Relaxed structures: P4/nmm AgLaOS(001) on P-3m1 La2O3(0001)

5 cells of AgLaOS(001) on 6 of La2O3(0001), with [100] along [11-20]; the film is strained by +0.6% and −3.2% in the plane and +1.7% along its normal. The learned potential PET-MAD placed the film on the substrate, for up to three pairs of terminations. DFT then relaxed up to 6 Å on each side of the interface, with the rest of the substrate held and the rest of the film rigid, and the same atoms of each slab alone.

The interface (20 Ag, 56 La, 74 O and 20 S atoms), relaxed in r2SCAN+rVV10:
170
Lattice="3.9241 0 0 0 20.3902 0 0 0 50.4" pbc="T T F"
O 3.923 2.262 7.188
O 1.961 5.66 7.188
O 3.923 9.059 7.188
O 1.961 12.457 7.188
O 3.923 15.856 7.188
O 1.961 19.254 7.188
La 1.959 1.127 7.816
La 3.921 4.525 7.816
La 1.959 7.924 7.816
La 3.921 11.322 7.816
La 1.959 14.72 7.816
La 3.921 18.119 7.816
O 0.003 0.007 9.351
O 1.965 3.405 9.351
O 0.003 6.803 9.351
O 1.965 10.202 9.351
O 0.003 13.6 9.351
O 1.965 16.998 9.351
La 3.921 2.263 10.845
La 1.959 5.662 10.845
La 3.921 9.06 10.845
La 1.959 12.459 10.845
La 3.921 15.857 10.845
La 1.959 19.255 10.845
O 1.964 1.134 11.519
O 0.002 4.532 11.519
O 1.964 7.93 11.519
O 0.002 11.329 11.519
O 1.964 14.727 11.519
O 0.002 18.126 11.519
O 0 2.266 13.284
O 1.962 5.664 13.284
O 0 9.062 13.284
O 1.962 12.461 13.284
O 0 15.859 13.284
O 1.962 19.257 13.284
La 1.962 1.133 13.943
La 0 4.531 13.943
La 1.962 7.929 13.943
La 0 11.328 13.943
La 1.962 14.726 13.943
La 0 18.125 13.943
O 0 0 15.433
O 1.962 3.398 15.433
O 0 6.797 15.433
O 1.962 10.195 15.433
O 0 13.593 15.433
O 1.962 16.992 15.433
La 0 2.266 16.924
La 1.962 5.664 16.924
La 0 9.062 16.924
La 1.962 12.461 16.924
La 0 15.859 16.924
La 1.962 19.257 16.924
O 1.962 1.133 17.582
O 0 4.531 17.582
O 1.962 7.929 17.582
O 0 11.328 17.582
O 1.962 14.726 17.582
O 0 18.125 17.582
O 1.966 12.456 19.323
O 1.963 19.291 19.343
O 3.92 2.264 19.384
O 1.957 5.656 19.403
O 3.92 9.049 19.365
O 0.005 15.858 19.409
La 1.956 7.929 20.011
La 0.005 11.352 19.984
La 1.967 14.707 20.039
La 0.002 18.154 20.03
La 1.959 1.124 20.062
La 3.919 4.498 20.054
O 0.005 13.46 21.37
O 1.964 10.207 21.523
O 1.985 17.164 21.511
O 1.959 3.376 21.553
O 3.904 6.849 21.561
O 3.904 20.362 21.562
La 1.977 12.453 22.913
La 1.957 5.763 23.02
La 3.874 9.152 22.974
La 3.924 15.828 22.961
La 3.901 2.283 23.129
La 2.007 19.178 23.075
O 1.969 14.713 23.193
O 3.91 4.587 23.547
O 1.946 1.113 23.65
O 1.934 8.013 23.627
O 0 11.388 23.629
O 0.034 18.042 23.716
Ag 0.284 12.619 25.631
Ag 1.241 0.539 25.702
Ag 1.392 8.702 25.727
Ag 0.512 4.673 25.766
Ag 0.542 17.036 25.78
S 0.401 14.802 26.644
S 0.567 2.562 26.943
S 0.935 10.681 27.035
S 0.848 6.667 27.058
S 0.979 19.003 27.105
La 2.739 12.77 28.649
La 2.803 0.559 28.678
La 2.736 4.634 28.668
La 2.818 8.704 28.682
La 2.751 16.875 28.661
O 2.76 2.592 29.914
O 0.791 4.627 29.937
O 2.775 6.67 29.927
O 2.779 10.764 29.921
O 0.791 12.8 29.898
O 2.75 14.824 29.878
O 0.796 16.846 29.902
O 2.781 18.884 29.929
O 0.822 0.55 29.955
O 0.833 8.715 29.955
La 0.807 2.591 31.18
La 0.807 6.669 31.18
La 0.807 10.747 31.18
La 0.807 14.825 31.18
La 0.807 18.903 31.18
S 2.77 0.553 32.734
S 2.77 4.631 32.734
S 2.77 8.709 32.734
S 2.77 12.787 32.734
S 2.77 16.865 32.734
Ag 0.808 0.552 34.524
Ag 2.77 2.591 34.477
Ag 0.808 4.63 34.524
Ag 2.77 6.669 34.477
Ag 0.808 8.709 34.524
Ag 2.77 10.747 34.477
Ag 0.808 12.787 34.524
Ag 2.77 14.825 34.477
Ag 0.808 16.865 34.524
Ag 2.77 18.904 34.477
S 0.808 2.592 36.266
S 0.808 6.67 36.266
S 0.808 10.748 36.266
S 0.808 14.826 36.266
S 0.808 18.904 36.266
La 2.77 0.552 37.823
La 2.77 4.63 37.823
La 2.77 8.708 37.823
La 2.77 12.786 37.823
La 2.77 16.864 37.823
O 0.807 0.551 39.099
O 2.769 2.59 39.083
O 0.807 4.629 39.099
O 2.769 6.668 39.083
O 0.807 8.707 39.099
O 2.769 10.746 39.083
O 0.807 12.786 39.099
O 2.769 14.824 39.083
O 0.807 16.863 39.099
O 2.769 18.902 39.083
La 0.806 2.59 40.32
La 0.806 6.668 40.32
La 0.806 10.746 40.32
La 0.806 14.824 40.32
La 0.806 18.902 40.32
S 2.76 0.546 42.001
S 2.76 4.624 42.001
S 2.76 8.703 42.001
S 2.76 12.78 42.001
S 2.76 16.859 42.001
Ag 2.774 2.587 43.186
Ag 2.774 6.665 43.186
Ag 2.774 10.743 43.186
Ag 2.774 14.821 43.186
Ag 2.774 18.899 43.186

The strained slab of P4/nmm AgLaOS(001) alone (20 Ag, 20 La, 20 O and 20 S atoms), relaxed in r2SCAN+rVV10:
80
Lattice="3.9241 0 0 0 20.3902 0 0 0 30.72" pbc="T T F"
Ag 0.79 0.563 6.678
Ag 0.79 4.641 6.677
Ag 0.79 8.719 6.678
Ag 0.79 12.797 6.678
Ag 0.79 16.875 6.678
S 0.786 2.602 7.864
S 0.782 6.68 7.864
S 0.788 10.758 7.864
S 0.783 14.836 7.864
S 0.785 18.914 7.864
La 2.748 0.562 9.528
La 2.748 4.64 9.528
La 2.748 8.718 9.528
La 2.748 12.796 9.528
La 2.748 16.874 9.528
O 0.787 0.562 10.788
O 2.748 2.602 10.772
O 0.787 4.64 10.788
O 2.748 6.68 10.772
O 0.787 8.718 10.788
O 2.749 10.758 10.772
O 0.787 12.796 10.788
O 2.748 14.836 10.772
O 0.787 16.874 10.788
O 2.748 18.914 10.772
La 0.786 2.601 12.039
La 0.786 6.679 12.039
La 0.786 10.757 12.039
La 0.786 14.835 12.039
La 0.786 18.913 12.039
S 2.749 0.564 13.593
S 2.749 4.641 13.593
S 2.749 8.72 13.593
S 2.749 12.798 13.593
S 2.749 16.876 13.593
Ag 2.749 2.602 15.336
Ag 2.749 6.68 15.336
Ag 2.749 10.758 15.336
Ag 2.749 14.836 15.336
Ag 2.749 18.914 15.336
Ag 0.787 0.563 15.383
Ag 0.787 4.641 15.383
Ag 0.787 8.719 15.383
Ag 0.787 12.797 15.383
Ag 0.787 16.875 15.383
S 0.787 2.602 17.125
S 0.787 6.68 17.125
S 0.787 10.758 17.125
S 0.787 14.836 17.125
S 0.787 18.914 17.125
La 2.749 0.563 18.682
La 2.749 4.641 18.682
La 2.749 8.719 18.682
La 2.749 12.797 18.682
La 2.749 16.875 18.682
O 2.748 2.601 19.942
O 2.748 6.679 19.942
O 2.748 10.757 19.942
O 2.748 14.835 19.942
O 2.748 18.913 19.942
O 0.786 0.562 19.958
O 0.786 4.64 19.958
O 0.786 8.718 19.958
O 0.786 12.796 19.958
O 0.786 16.874 19.958
La 0.785 2.601 21.18
La 0.785 6.679 21.18
La 0.785 10.757 21.18
La 0.785 14.835 21.18
La 0.785 18.913 21.18
S 2.739 0.557 22.86
S 2.739 4.635 22.86
S 2.739 8.713 22.86
S 2.739 12.791 22.86
S 2.739 16.869 22.86
Ag 2.753 2.597 24.045
Ag 2.753 6.675 24.045
Ag 2.753 10.753 24.045
Ag 2.753 14.831 24.045
Ag 2.753 18.909 24.045
